Relaxed crystal structures

Ba8CoNb6O24 (P-3m1), relaxed in r2SCAN:
{"group": "P-3m1", "cell": {"a": 5.798, "c": 18.917}, "sites": [["Ba", "2c", 0, 0, 0.1853], ["Ba", "2d", "1/3", "2/3", 0.0615], ["Ba", "2d", "1/3", "2/3", 0.4559], ["Ba", "2d", "1/3", "2/3", 0.6826], ["Co", "1a", 0, 0, 0], ["Nb", "2c", 0, 0, 0.3852], ["Nb", "2d", "1/3", "2/3", 0.2533], ["Nb", "2d", "1/3", "2/3", 0.879], ["O", "6i", 0.1637, 0.8363, 0.5708], ["O", "6i", 0.1691, 0.8309, 0.307], ["O", "6i", 0.1721, 0.8279, 0.9347], ["O", "6i", 0.4988, 0.5012, 0.1868]]}

NbMnGe (P-62m), relaxed in r2SCAN:
{"group": "P-62m", "cell": {"a": 6.649, "c": 3.618}, "sites": [["Nb", "3f", 0.4113, 0, 0], ["Mn", "3g", 0.7486, 0, 0.5], ["Ge", "1a", 0, 0, 0], ["Ge", "2d", "1/3", "2/3", 0.5]]}

ZrNb2Fe9 (R-3m), relaxed in r2SCAN:
{"group": "R-3m", "cell": {"a": 4.892, "c": 23.668}, "sites": [["Zr", "3a", 0, 0, 0], ["Nb", "6c", 0, 0, 0.1429], ["Fe", "3b", 0, 0, 0.5], ["Fe", "6c", 0, 0, 0.333], ["Fe", "18h", 0.1657, 0.8343, 0.2484]]}

ZrNb2Fe9 (P3m1), relaxed in r2SCAN:
{"group": "P3m1", "cell": {"a": 4.874, "c": 7.967}, "sites": [["Zr", "1b", "1/3", "2/3", 0.0625], ["Nb", "1b", "1/3", "2/3", 0.4523], ["Nb", "1c", "2/3", "1/3", 0.5773], ["Fe", "1c", "2/3", "1/3", 0.9439], ["Fe", "1a", 0, 0, 0.0063], ["Fe", "1a", 0, 0, 0.505], ["Fe", "3d", 0.8306, 0.1694, 0.2584], ["Fe", "3d", 0.1677, 0.8323, 0.7569]]}
